Relaxed structures from a DFT study of Os on Mo's site in free-standing monolayer 2H-MoTe2

They can include metastable forms and reference structures, such as a clean host or a free molecule. Learned potentials proposed many of the starting structures, and made any amorphous part.

A slab (Mo35OsTe72, charge +2), relaxed in HSE06:
108
Lattice="21.0747 0 0 -10.5374 18.2512 0 0 0 20" pbc="T T F"
Te -0.005 2.007 8.245
Te 3.524 2.035 8.197
Te 7.027 2.031 8.209
Te 10.535 2.031 8.207
Te 14.042 2.032 8.207
Te 17.545 2.036 8.199
Te -1.76 5.07 8.204
Te 1.755 5.067 8.207
Te 5.272 5.07 8.209
Te 8.78 5.07 8.208
Te 12.288 5.07 8.209
Te 15.797 5.071 8.21
Te -3.519 8.107 8.213
Te -0.002 8.108 8.214
Te 3.514 8.106 8.212
Te 7.026 8.108 8.207
Te 10.535 8.107 8.21
Te 14.044 8.108 8.206
Te 8.78 11.145 8.207
Te 12.29 11.145 8.21
Te -5.276 11.151 8.213
Te -1.76 11.152 8.21
Te 1.757 11.152 8.212
Te 5.273 11.151 8.214
Te -7.027 14.192 8.204
Te -3.517 14.196 8.214
Te -0.002 14.197 8.212
Te 3.514 14.196 8.212
Te 7.026 14.194 8.208
Te 10.536 14.177 8.199
Te -8.801 17.243 8.244
Te -5.272 17.238 8.207
Te -1.76 17.242 8.212
Te 1.756 17.242 8.214
Te 5.268 17.239 8.208
Te 8.798 17.247 8.238
Mo 3.504 0.013 10
Mo 7.011 0.005 10
Mo 10.534 0.008 10
Mo 14.06 0.008 10
Mo 17.57 0.013 10
Mo 1.764 3.029 10
Mo 5.265 3.04 10
Mo 8.78 3.043 10
Mo 12.29 3.042 10
Mo 15.801 3.039 10
Mo 19.303 3.035 10
Mo -0.004 6.067 10
Mo 3.509 6.07 10
Mo 7.025 6.082 10
Mo 10.533 6.082 10
Mo 14.045 6.085 10
Mo 17.562 6.07 10
Mo -1.761 9.121 10
Mo 1.758 9.119 10
Mo 5.274 9.119 10
Mo 8.779 9.123 10
Mo 12.292 9.121 10
Mo 15.795 9.119 10
Mo -3.519 12.166 10
Mo -0.003 12.166 10
Mo 3.516 12.169 10
Mo 7.037 12.173 10
Mo 10.532 12.164 10
Mo 14.037 12.175 10
Mo -5.285 15.215 10
Mo -1.761 15.214 10
Mo 1.759 15.213 10
Mo 5.279 15.215 10
Mo 8.796 15.21 10
Mo 12.28 15.2 10
Os 10.531 18.248 10
Te -0.005 2.007 11.755
Te 3.524 2.035 11.803
Te 7.027 2.031 11.791
Te 10.535 2.031 11.793
Te 14.042 2.032 11.793
Te 17.546 2.036 11.801
Te -1.76 5.07 11.796
Te 1.755 5.067 11.793
Te 5.272 5.07 11.791
Te 8.78 5.07 11.792
Te 12.288 5.07 11.791
Te 15.797 5.071 11.79
Te -3.518 8.107 11.787
Te -0.002 8.108 11.786
Te 3.514 8.106 11.788
Te 7.026 8.108 11.793
Te 10.535 8.107 11.791
Te 14.044 8.108 11.795
Te 8.78 11.145 11.793
Te 12.29 11.145 11.79
Te -5.276 11.151 11.787
Te -1.76 11.152 11.79
Te 1.757 11.152 11.788
Te 5.273 11.151 11.787
Te -7.027 14.192 11.796
Te -3.517 14.196 11.786
Te -0.002 14.197 11.788
Te 3.514 14.196 11.788
Te 7.026 14.194 11.792
Te 10.536 14.177 11.802
Te -8.802 17.244 11.755
Te -5.272 17.238 11.793
Te -1.76 17.242 11.788
Te 1.756 17.242 11.787
Te 5.268 17.239 11.792
Te 8.798 17.247 11.762

A slab (Mo35OsTe72, charge +1, net moment 1 μB), relaxed in HSE06:
108
Lattice="21.0747 0 0 -10.5374 18.2512 0 0 0 20" pbc="T T F"
Te 7.043 2.031 8.221
Te 10.545 2.032 8.213
Te 14.045 2.028 8.204
Te 17.556 2.017 8.207
Te 3.551 2.051 8.186
Te -1.745 5.049 8.202
Te 1.767 5.092 8.182
Te 5.28 5.085 8.22
Te 8.79 5.075 8.21
Te 12.299 5.073 8.216
Te 15.812 5.063 8.224
Te -3.515 8.104 8.218
Te -0.003 8.1 8.229
Te 3.516 8.117 8.209
Te 7.031 8.116 8.213
Te 10.542 8.113 8.215
Te 14.05 8.111 8.208
Te 5.262 11.149 8.214
Te 8.778 11.148 8.202
Te -5.278 11.155 8.217
Te -1.764 11.15 8.211
Te 1.748 11.15 8.215
Te 12.29 11.161 8.225
Te -7.037 14.214 8.202
Te -3.526 14.201 8.23
Te -0.008 14.192 8.215
Te 3.498 14.188 8.206
Te 7.008 14.179 8.22
Te 10.525 14.192 8.203
Te -5.245 17.238 8.182
Te -1.751 17.239 8.209
Te 1.748 17.235 8.215
Te 5.245 17.231 8.217
Te 8.719 17.2 8.166
Te 0.042 1.96 8.319
Te -8.818 17.302 8.319
Mo 10.535 0.003 10.003
Mo 14.04 0.01 10.001
Mo 3.619 0.056 10.002
Mo 12.303 3.041 10.003
Mo 15.801 3.018 10.002
Mo 19.293 3.036 10.001
Mo 1.858 3.108 10.002
Mo 5.282 3.051 10.003
Mo 8.797 3.051 10.003
Mo 0.009 6.046 10.003
Mo -3.488 6.069 10.003
Mo 3.505 6.095 10.003
Mo 7.04 6.092 10.003
Mo 10.54 6.085 10.003
Mo 14.053 6.089 10.003
Mo -1.766 9.126 10.004
Mo 1.764 9.123 10.002
Mo 5.27 9.123 10.002
Mo 8.785 9.134 10.002
Mo 12.3 9.124 10.003
Mo 15.797 9.121 10.004
Mo -7.026 12.195 10.003
Mo -3.519 12.159 10.004
Mo -0.011 12.162 10.003
Mo 3.506 12.169 10.001
Mo 7.029 12.152 10
Mo 10.511 12.175 10.001
Mo -5.3 15.239 10.003
Mo -1.756 15.219 10.003
Mo 1.753 15.203 10.001
Mo 5.248 15.2 10
Mo 8.769 15.232 10
Mo 12.273 15.184 10.001
Os 10.327 18.128 10.001
Mo -3.507 18.24 10.003
Mo 7.035 18.223 10
Te 0.041 1.959 11.684
Te -8.82 17.302 11.683
Te 7.043 2.031 11.785
Te 10.546 2.031 11.792
Te 14.046 2.027 11.799
Te 17.556 2.016 11.795
Te 3.55 2.051 11.819
Te -1.745 5.048 11.803
Te 1.767 5.091 11.823
Te 5.279 5.085 11.785
Te 8.79 5.075 11.796
Te 12.299 5.072 11.79
Te 15.813 5.062 11.781
Te -3.515 8.103 11.789
Te -0.002 8.1 11.777
Te 3.516 8.118 11.795
Te 7.031 8.117 11.791
Te 10.541 8.114 11.79
Te 14.049 8.111 11.799
Te 5.263 11.15 11.788
Te 8.777 11.149 11.8
Te -5.278 11.155 11.79
Te -1.764 11.15 11.796
Te 1.749 11.151 11.79
Te 12.288 11.162 11.78
Te -7.039 14.214 11.803
Te -3.526 14.201 11.777
Te -0.007 14.192 11.79
Te 3.499 14.188 11.796
Te 7.008 14.18 11.78
Te 10.524 14.192 11.799
Te -5.246 17.238 11.824
Te -1.75 17.239 11.797
Te 1.75 17.234 11.789
Te 5.246 17.231 11.783
Te 8.719 17.199 11.834

A slab (Mo35OsTe72, charge +1, net moment 1 μB), relaxed in HSE06:
108
Lattice="21.0747 0 0 -10.5374 18.2512 0 0 0 20" pbc="T T F"
Te 3.518 2.019 8.205
Te 7.028 2.029 8.202
Te 10.528 2.033 8.21
Te 14.029 2.032 8.218
Te 17.521 2.052 8.184
Te 1.743 5.05 8.201
Te -1.77 5.09 8.181
Te 5.261 5.064 8.221
Te 8.774 5.073 8.212
Te 12.283 5.076 8.206
Te 15.793 5.085 8.218
Te -3.518 8.117 8.207
Te 0 8.099 8.226
Te 3.513 8.104 8.214
Te 7.023 8.113 8.204
Te 10.531 8.115 8.211
Te 14.042 8.117 8.21
Te -5.264 11.149 8.212
Te 12.295 11.149 8.201
Te -1.751 11.15 8.212
Te 1.761 11.151 8.207
Te 5.275 11.157 8.213
Te 8.783 11.162 8.22
Te -7.009 14.179 8.217
Te -3.501 14.188 8.204
Te 0.005 14.192 8.212
Te 3.523 14.202 8.225
Te 7.036 14.217 8.2
Te 10.548 14.194 8.203
Te -8.719 17.2 8.168
Te -5.248 17.232 8.217
Te -1.751 17.236 8.212
Te 1.748 17.24 8.206
Te 5.243 17.239 8.18
Te -0.041 1.96 8.319
Te 8.817 17.305 8.317
Mo 7.034 0.011 9.999
Mo 10.537 0.004 9.999
Mo 17.454 0.057 10.001
Mo 1.782 3.037 10.001
Mo 5.272 3.019 10
Mo 8.77 3.043 9.999
Mo 12.276 3.052 10
Mo 15.79 3.051 10.001
Mo 19.215 3.106 10.001
Mo -0.012 6.046 10.001
Mo -3.507 6.095 10.001
Mo 3.487 6.07 10
Mo 7.02 6.091 9.999
Mo 10.532 6.086 9.999
Mo 14.033 6.093 10
Mo -1.766 9.123 10
Mo 1.764 9.126 10
Mo 5.275 9.122 9.999
Mo 8.773 9.126 9.999
Mo 12.287 9.134 9.999
Mo 15.803 9.123 9.999
Mo -3.508 12.169 9.999
Mo 0.008 12.163 10
Mo 3.516 12.161 10
Mo 7.025 12.196 9.999
Mo 10.559 12.175 9.999
Mo 14.045 12.153 9.999
Mo -8.766 15.23 9.999
Mo -5.251 15.199 9.999
Mo -1.755 15.204 9.999
Mo 1.753 15.22 10
Mo 5.295 15.239 10
Mo 8.799 15.189 10
Os -10.33 18.127 10.001
Mo -7.037 18.226 10
Mo 3.505 18.241 10
Te -0.041 1.959 11.683
Te 8.817 17.304 11.685
Te 3.519 2.018 11.796
Te 7.028 2.028 11.797
Te 10.528 2.033 11.789
Te 14.029 2.032 11.782
Te 17.52 2.051 11.818
Te 1.744 5.05 11.801
Te -1.77 5.091 11.821
Te 5.262 5.064 11.778
Te 8.774 5.074 11.787
Te 12.282 5.076 11.792
Te 15.792 5.086 11.783
Te -3.519 8.118 11.793
Te 0 8.1 11.775
Te 3.513 8.105 11.786
Te 7.023 8.113 11.794
Te 10.531 8.115 11.786
Te 14.041 8.117 11.789
Te -5.264 11.15 11.786
Te 12.295 11.149 11.796
Te -1.751 11.151 11.787
Te 1.761 11.151 11.792
Te 5.276 11.157 11.785
Te 8.783 11.162 11.777
Te -7.009 14.179 11.781
Te -3.501 14.189 11.794
Te 0.005 14.193 11.787
Te 3.523 14.201 11.774
Te 7.036 14.216 11.799
Te 10.549 14.193 11.795
Te -8.718 17.199 11.832
Te -5.247 17.231 11.782
Te -1.751 17.235 11.787
Te 1.747 17.24 11.793
Te 5.243 17.239 11.82

A slab (Mo35OsTe72), relaxed in HSE06:
108
Lattice="21.0747 0 0 -10.5374 18.2512 0 0 0 20" pbc="T T F"
Te 8.666 17.172 8.133
Te 7.06 2.027 8.233
Te 10.552 2.029 8.221
Te 14.047 2.023 8.207
Te 17.561 2.004 8.212
Te 3.594 2.076 8.176
Te -1.737 5.031 8.199
Te 1.779 5.087 8.182
Te 5.287 5.101 8.232
Te 8.796 5.079 8.214
Te 12.303 5.073 8.223
Te 15.818 5.056 8.231
Te -3.513 8.098 8.224
Te -0.001 8.089 8.239
Te 3.515 8.124 8.208
Te 7.034 8.125 8.221
Te 10.545 8.119 8.222
Te 14.053 8.113 8.212
Te -1.767 11.147 8.215
Te 1.742 11.147 8.221
Te 5.253 11.147 8.219
Te -5.281 11.16 8.224
Te 8.776 11.154 8.207
Te 12.288 11.172 8.233
Te -7.049 14.232 8.2
Te -3.533 14.206 8.241
Te -0.014 14.186 8.221
Te 3.486 14.18 8.21
Te 6.99 14.167 8.225
Te 10.517 14.207 8.211
Te -5.244 17.248 8.182
Te -1.745 17.233 8.209
Te 1.742 17.227 8.22
Te 5.225 17.221 8.223
Te 0.081 1.925 8.359
Te -8.831 17.359 8.363
Mo 14.026 0.006 10.006
Mo 3.664 0.115 10.002
Mo 12.312 3.039 10.007
Mo 15.802 3.007 10.004
Mo 19.298 3.029 10
Mo 1.93 3.116 10.001
Mo 5.302 3.062 10.005
Mo 8.813 3.057 10.007
Mo 0.009 6.028 10.004
Mo -3.478 6.059 10.004
Mo 3.498 6.118 10.005
Mo 7.054 6.104 10.007
Mo 10.545 6.089 10.008
Mo 14.058 6.091 10.006
Mo -1.767 9.124 10.007
Mo 1.768 9.123 10.007
Mo 5.264 9.127 10.007
Mo 8.789 9.144 10.007
Mo 12.305 9.129 10.007
Mo 15.797 9.121 10.007
Mo 7.018 12.144 10.006
Mo -7.027 12.211 10.005
Mo -3.519 12.158 10.007
Mo -0.017 12.158 10.008
Mo 3.497 12.166 10.007
Mo 10.505 12.183 10.004
Mo -5.315 15.246 10.005
Mo -1.753 15.22 10.008
Mo 1.747 15.196 10.008
Mo 5.23 15.189 10.005
Mo 8.737 15.232 10.002
Mo 12.272 15.196 10.001
Os 10.215 18.068 9.997
Mo -3.492 18.22 10.006
Mo -0.003 18.246 10.008
Mo 7.019 18.201 10.001
Te 0.079 1.922 11.638
Te -8.836 17.36 11.636
Te 7.058 2.027 11.779
Te 10.552 2.029 11.794
Te 14.049 2.023 11.804
Te 17.564 2.003 11.791
Te 3.59 2.074 11.829
Te -1.736 5.027 11.806
Te 1.777 5.084 11.825
Te 5.285 5.1 11.779
Te 8.796 5.079 11.8
Te 12.304 5.073 11.791
Te 15.82 5.054 11.779
Te -3.513 8.096 11.789
Te -0.001 8.086 11.773
Te 3.515 8.122 11.805
Te 7.034 8.125 11.793
Te 10.546 8.12 11.792
Te 14.053 8.113 11.801
Te -1.768 11.146 11.801
Te 1.742 11.146 11.795
Te 5.254 11.147 11.795
Te -5.282 11.16 11.79
Te 8.777 11.156 11.804
Te 12.288 11.174 11.778
Te -7.051 14.234 11.808
Te -3.536 14.206 11.773
Te -0.014 14.186 11.796
Te 3.488 14.181 11.804
Te 6.992 14.17 11.784
Te 10.517 14.21 11.793
Te -5.248 17.248 11.826
Te -1.747 17.233 11.806
Te 1.743 17.228 11.795
Te 5.229 17.223 11.785
Te 8.671 17.176 11.867

A slab (Mo35OsTe72, charge -1, net moment 1 μB), relaxed in HSE06:
108
Lattice="21.0747 0 0 -10.5374 18.2512 0 0 0 20" pbc="T T F"
Te -1.743 5.15 8.134
Te 8.688 17.144 8.129
Te 3.522 2.043 8.218
Te 7.033 2.017 8.227
Te 10.549 2.028 8.21
Te 14.065 2.023 8.2
Te 1.744 5.127 8.16
Te 5.253 5.083 8.227
Te 8.78 5.064 8.213
Te 12.309 5.064 8.225
Te 15.837 5.063 8.231
Te -3.519 8.139 8.218
Te 0 8.138 8.231
Te 3.511 8.13 8.203
Te 7.025 8.11 8.217
Te 10.541 8.104 8.215
Te 14.053 8.111 8.205
Te 5.256 11.144 8.211
Te 8.776 11.139 8.203
Te -5.273 11.167 8.211
Te -1.76 11.171 8.201
Te 1.748 11.167 8.211
Te 12.294 11.158 8.233
Te -7.029 14.215 8.201
Te -3.516 14.202 8.232
Te -0.003 14.197 8.208
Te 3.493 14.182 8.2
Te 6.998 14.162 8.235
Te 10.534 14.18 8.204
Te -5.216 17.219 8.152
Te -1.737 17.237 8.205
Te 1.758 17.234 8.222
Te 5.233 17.208 8.2
Te 17.608 1.989 8.268
Te -8.814 17.309 8.343
Te -0.006 1.917 8.402
Mo 10.54 0.004 10
Mo 14.057 0.006 10
Mo 8.8 3.038 10
Mo 12.312 3.023 10
Mo 15.796 3.02 10
Mo 5.282 3.052 9.999
Mo 1.828 3.197 9.999
Mo -1.783 3.256 10
Mo -3.469 6.112 10
Mo -0.008 6.091 10
Mo 3.476 6.124 10
Mo 7.028 6.088 10
Mo 10.537 6.077 10
Mo 14.069 6.094 10
Mo 5.262 9.125 10
Mo 8.786 9.125 10
Mo 12.301 9.111 10.001
Mo 15.787 9.143 10
Mo -1.767 9.165 10
Mo 1.773 9.152 10
Mo 7.018 12.125 10
Mo -7.011 12.197 10.001
Mo -3.511 12.161 10
Mo -0.011 12.177 10
Mo 3.504 12.174 10
Mo 10.508 12.164 10.001
Mo -5.285 15.236 10
Mo -1.739 15.22 10
Mo 1.755 15.192 10
Mo 5.218 15.195 10
Mo 8.773 15.198 10
Mo 12.288 15.163 10
Os 10.264 17.979 10
Mo 7.026 18.101 10
Mo -6.843 18.247 10
Mo -3.495 18.212 10
Te -0.006 1.917 11.597
Te 17.609 1.989 11.732
Te -8.814 17.309 11.657
Te 3.522 2.043 11.781
Te 7.033 2.018 11.772
Te 10.549 2.028 11.789
Te 14.065 2.023 11.8
Te 1.744 5.127 11.839
Te 5.253 5.083 11.773
Te 8.78 5.064 11.786
Te 12.308 5.063 11.775
Te 15.837 5.063 11.769
Te -3.519 8.139 11.782
Te 0 8.138 11.769
Te 3.511 8.13 11.796
Te 7.025 8.109 11.784
Te 10.541 8.103 11.786
Te 14.053 8.11 11.795
Te 5.256 11.144 11.79
Te 8.776 11.139 11.797
Te -5.273 11.167 11.79
Te -1.759 11.171 11.799
Te 1.749 11.167 11.789
Te 12.294 11.158 11.768
Te -7.029 14.215 11.8
Te -3.516 14.202 11.769
Te -0.003 14.197 11.792
Te 3.493 14.182 11.801
Te 6.998 14.162 11.766
Te 10.534 14.181 11.796
Te -5.216 17.219 11.848
Te -1.737 17.237 11.795
Te 1.758 17.234 11.777
Te 5.233 17.209 11.8
Te -1.743 5.149 11.865
Te 8.688 17.144 11.871

A slab (Mo35OsTe72, charge +2), relaxed in rev-vdW-DF2:
108
Lattice="21.2289 0 0 -10.6145 18.3848 0 0 0 20" pbc="T T F"
Te 0.001 2.025 8.226
Te 7.083 2.049 8.185
Te 10.615 2.048 8.182
Te 14.147 2.049 8.184
Te 3.555 2.052 8.174
Te 17.676 2.052 8.173
Te -1.77 5.104 8.182
Te 1.771 5.105 8.182
Te 5.316 5.109 8.186
Te 8.849 5.108 8.185
Te 12.381 5.108 8.184
Te 15.914 5.109 8.185
Te -3.543 8.165 8.19
Te 0 8.165 8.192
Te 3.543 8.165 8.19
Te 7.081 8.168 8.182
Te 10.615 8.167 8.185
Te 14.149 8.168 8.182
Te -5.314 11.233 8.191
Te -1.772 11.233 8.188
Te 1.772 11.233 8.187
Te 5.314 11.233 8.19
Te 8.847 11.226 8.185
Te 12.382 11.226 8.185
Te -7.079 14.298 8.183
Te -3.543 14.302 8.191
Te 0 14.302 8.188
Te 3.543 14.302 8.19
Te 7.08 14.298 8.181
Te 10.615 14.279 8.175
Te -8.86 17.371 8.221
Te -5.309 17.367 8.185
Te -1.771 17.371 8.19
Te 1.772 17.37 8.189
Te 5.309 17.367 8.182
Te 8.861 17.371 8.222
Mo 3.535 0.02 10
Mo 7.065 0.01 10
Mo 10.615 0.012 9.999
Mo 14.165 0.01 9.999
Mo 17.693 0.021 9.999
Mo 1.79 3.056 10.001
Mo 5.311 3.064 10
Mo 8.848 3.067 10
Mo 12.382 3.066 9.999
Mo 15.92 3.064 9.999
Mo 19.441 3.055 10
Mo 0.001 6.108 10
Mo 3.539 6.113 10
Mo 7.081 6.13 10
Mo 10.615 6.128 9.999
Mo 14.149 6.129 9.999
Mo 17.691 6.113 10
Mo -1.773 9.186 9.999
Mo 1.773 9.187 9.999
Mo 5.318 9.186 9.999
Mo 8.846 9.188 9.999
Mo 12.384 9.189 9.999
Mo 15.912 9.186 9.999
Mo -3.544 12.257 9.999
Mo 0 12.256 9.999
Mo 3.545 12.256 9.998
Mo 7.09 12.263 9.999
Mo 10.615 12.252 9.999
Mo 14.138 12.262 10
Mo -5.324 15.329 10
Mo -1.773 15.327 9.999
Mo 1.773 15.327 9.998
Mo 5.324 15.33 9.998
Mo 8.863 15.31 10
Mo 12.367 15.311 10
Os -10.613 18.381 10
Te 0.001 2.025 11.775
Te 7.084 2.049 11.815
Te 10.615 2.048 11.816
Te 14.147 2.049 11.814
Te 3.555 2.052 11.827
Te 17.675 2.052 11.826
Te -1.77 5.105 11.818
Te 1.771 5.105 11.819
Te 5.316 5.11 11.814
Te 8.849 5.109 11.814
Te 12.381 5.108 11.813
Te 15.914 5.109 11.813
Te -3.543 8.166 11.809
Te 0 8.166 11.807
Te 3.544 8.166 11.809
Te 7.081 8.168 11.817
Te 10.615 8.167 11.813
Te 14.149 8.168 11.817
Te -5.314 11.233 11.809
Te -1.771 11.234 11.81
Te 1.772 11.234 11.81
Te 5.314 11.233 11.808
Te 8.847 11.226 11.814
Te 12.382 11.225 11.814
Te -7.079 14.298 11.817
Te -3.542 14.302 11.808
Te 0 14.302 11.809
Te 3.543 14.302 11.807
Te 7.079 14.298 11.817
Te 10.615 14.279 11.825
Te -8.86 17.371 11.78
Te -5.308 17.367 11.816
Te -1.77 17.37 11.809
Te 1.772 17.37 11.808
Te 5.309 17.366 11.815
Te 8.861 17.371 11.777

A slab (Mo80OsTe162, charge +2), relaxed in r2SCAN+rVV10:
243
Lattice="31.8562 0 0 -15.9281 27.5883 0 0 0 20" pbc="T T F"
Te 0.001 2.025 8.244
Te 14.16 2.048 8.203
Te 17.696 2.048 8.203
Te 21.232 2.049 8.204
Te 3.557 2.054 8.191
Te 7.089 2.052 8.203
Te 10.624 2.051 8.2
Te 24.769 2.052 8.202
Te 28.301 2.054 8.19
Te -1.772 5.106 8.2
Te 1.773 5.106 8.2
Te 5.322 5.112 8.204
Te 8.858 5.114 8.203
Te 12.393 5.113 8.203
Te 15.928 5.112 8.203
Te 19.463 5.113 8.203
Te 22.999 5.114 8.203
Te 26.536 5.113 8.203
Te -3.545 8.167 8.206
Te 0 8.166 8.208
Te 3.546 8.167 8.206
Te 7.087 8.176 8.202
Te 10.625 8.176 8.203
Te 14.16 8.175 8.203
Te 17.696 8.175 8.203
Te 21.232 8.176 8.203
Te 24.769 8.176 8.202
Te -5.314 11.236 8.205
Te -1.772 11.233 8.205
Te 1.772 11.233 8.205
Te 5.314 11.236 8.205
Te 8.854 11.239 8.203
Te 12.391 11.238 8.203
Te 15.928 11.237 8.203
Te 19.465 11.238 8.203
Te 23.003 11.239 8.203
Te -7.083 14.303 8.204
Te -3.542 14.301 8.205
Te 0 14.3 8.206
Te 3.542 14.301 8.205
Te 7.083 14.303 8.204
Te 10.622 14.301 8.204
Te 14.159 14.299 8.203
Te 17.697 14.299 8.203
Te 21.235 14.301 8.204
Te -8.854 17.368 8.205
Te -5.314 17.37 8.205
Te -1.772 17.369 8.206
Te 1.772 17.369 8.206
Te 5.314 17.37 8.205
Te 8.854 17.368 8.205
Te 12.391 17.362 8.202
Te 15.928 17.36 8.203
Te 19.465 17.362 8.202
Te -10.628 20.434 8.207
Te -7.086 20.437 8.205
Te -3.544 20.438 8.206
Te 0 20.438 8.206
Te 3.544 20.438 8.206
Te 7.086 20.437 8.205
Te 10.628 20.434 8.206
Te 14.161 20.423 8.203
Te 17.696 20.423 8.203
Te -12.392 23.5 8.2
Te -8.856 23.505 8.207
Te -5.315 23.507 8.205
Te -1.772 23.505 8.205
Te 1.772 23.505 8.205
Te 5.315 23.506 8.205
Te 8.857 23.505 8.206
Te 12.393 23.5 8.198
Te 15.929 23.481 8.191
Te -14.175 26.576 8.244
Te -10.62 26.571 8.201
Te -7.083 26.576 8.206
Te -3.541 26.572 8.205
Te 0 26.571 8.204
Te 3.541 26.572 8.205
Te 7.083 26.575 8.205
Te 10.621 26.57 8.199
Te 14.177 26.576 8.245
Os 0.002 0 10
Mo 3.54 0.021 10
Mo 7.065 0.011 10
Mo 10.615 0.012 9.999
Mo 14.157 0.005 9.999
Mo 17.699 0.005 9.999
Mo 21.242 0.006 9.999
Mo 24.792 0.01 9.999
Mo 28.316 0.021 9.999
Mo 1.79 3.058 10.001
Mo 5.312 3.066 10
Mo 8.853 3.07 9.999
Mo 12.39 3.07 9.999
Mo 15.928 3.07 9.999
Mo 19.466 3.07 9.999
Mo 23.004 3.07 9.999
Mo 26.546 3.066 9.999
Mo 30.068 3.057 10
Mo 0.001 6.108 10
Mo 3.541 6.113 10
Mo 7.085 6.132 10
Mo 10.623 6.133 9.999
Mo 14.16 6.133 9.999
Mo 17.696 6.133 9.999
Mo 21.233 6.133 9.999
Mo 24.772 6.132 9.999
Mo 28.316 6.113 10
Mo -1.773 9.183 9.999
Mo 1.773 9.183 9.999
Mo 5.315 9.188 9.999
Mo 8.854 9.195 9.999
Mo 12.392 9.196 9.999
Mo 15.928 9.196 9.999
Mo 19.464 9.196 9.999
Mo 23.002 9.195 9.999
Mo 26.541 9.188 9.999
Mo -3.542 12.253 9.999
Mo 0 12.251 9.999
Mo 3.542 12.253 9.999
Mo 7.083 12.258 9.999
Mo 10.623 12.259 9.999
Mo 14.16 12.258 9.999
Mo 17.696 12.258 9.999
Mo 21.233 12.259 9.999
Mo 24.773 12.258 9.999
Mo -5.314 15.324 9.999
Mo -1.771 15.322 9.999
Mo 1.771 15.322 9.999
Mo 5.314 15.324 9.999
Mo 8.854 15.325 9.999
Mo 12.392 15.323 9.999
Mo 15.928 15.321 9.999
Mo 19.464 15.323 9.999
Mo 23.002 15.325 9.999
Mo -7.088 18.394 9.999
Mo -3.544 18.393 9.999
Mo 0 18.392 9.999
Mo 3.544 18.393 9.999
Mo 7.088 18.394 9.999
Mo 10.629 18.391 9.999
Mo 14.16 18.386 9.999
Mo 17.696 18.387 9.999
Mo 21.228 18.391 9.999
Mo -8.862 21.462 9.999
Mo -5.319 21.463 9.999
Mo -1.773 21.461 9.999
Mo 1.773 21.461 9.999
Mo 5.319 21.463 9.999
Mo 8.862 21.462 9.999
Mo 12.405 21.466 9.999
Mo 15.929 21.454 9.999
Mo 19.451 21.465 10
Mo -10.638 24.533 10
Mo -7.09 24.532 9.999
Mo -3.546 24.529 9.999
Mo 0 24.528 9.999
Mo 3.546 24.529 9.999
Mo 7.09 24.532 9.999
Mo 10.639 24.534 9.998
Mo 14.176 24.511 10
Mo 17.681 24.512 10
Te 0.001 2.025 11.756
Te 14.16 2.048 11.795
Te 17.696 2.048 11.795
Te 21.232 2.049 11.795
Te 3.557 2.054 11.81
Te 7.09 2.052 11.797
Te 10.625 2.051 11.798
Te 24.768 2.052 11.795
Te 28.3 2.053 11.809
Te -1.772 5.106 11.8
Te 1.773 5.107 11.801
Te 5.322 5.113 11.796
Te 8.858 5.114 11.796
Te 12.393 5.113 11.796
Te 15.928 5.112 11.796
Te 19.463 5.113 11.796
Te 22.999 5.114 11.795
Te 26.535 5.113 11.795
Te -3.546 8.167 11.793
Te 0 8.166 11.791
Te 3.546 8.167 11.792
Te 7.087 8.176 11.796
Te 10.625 8.176 11.796
Te 14.16 8.175 11.796
Te 17.696 8.175 11.796
Te 21.232 8.176 11.796
Te 24.769 8.176 11.796
Te -5.314 11.236 11.794
Te -1.772 11.233 11.793
Te 1.772 11.233 11.793
Te 5.314 11.236 11.794
Te 8.854 11.239 11.795
Te 12.391 11.238 11.796
Te 15.928 11.237 11.796
Te 19.465 11.238 11.796
Te 23.003 11.239 11.795
Te -7.083 14.303 11.794
Te -3.542 14.301 11.793
Te 0 14.3 11.792
Te 3.542 14.301 11.793
Te 7.083 14.303 11.794
Te 10.622 14.301 11.795
Te 14.159 14.299 11.796
Te 17.697 14.299 11.796
Te 21.235 14.301 11.795
Te -8.854 17.368 11.794
Te -5.314 17.37 11.793
Te -1.772 17.369 11.793
Te 1.772 17.369 11.793
Te 5.314 17.37 11.793
Te 8.854 17.368 11.794
Te 12.391 17.362 11.796
Te 15.928 17.36 11.796
Te 19.465 17.362 11.796
Te -10.628 20.434 11.792
Te -7.086 20.437 11.793
Te -3.544 20.438 11.792
Te 0 20.438 11.793
Te 3.544 20.438 11.792
Te 7.086 20.438 11.793
Te 10.628 20.434 11.792
Te 14.161 20.423 11.795
Te 17.695 20.423 11.796
Te -12.392 23.5 11.8
Te -8.856 23.505 11.792
Te -5.315 23.507 11.793
Te -1.772 23.505 11.793
Te 1.772 23.505 11.793
Te 5.315 23.506 11.793
Te 8.857 23.505 11.79
Te 12.393 23.5 11.799
Te 15.928 23.48 11.809
Te -14.175 26.576 11.757
Te -10.62 26.57 11.8
Te -7.082 26.575 11.792
Te -3.541 26.572 11.794
Te 0 26.571 11.794
Te 3.541 26.572 11.794
Te 7.083 26.575 11.792
Te 10.62 26.57 11.799
Te 14.176 26.576 11.754
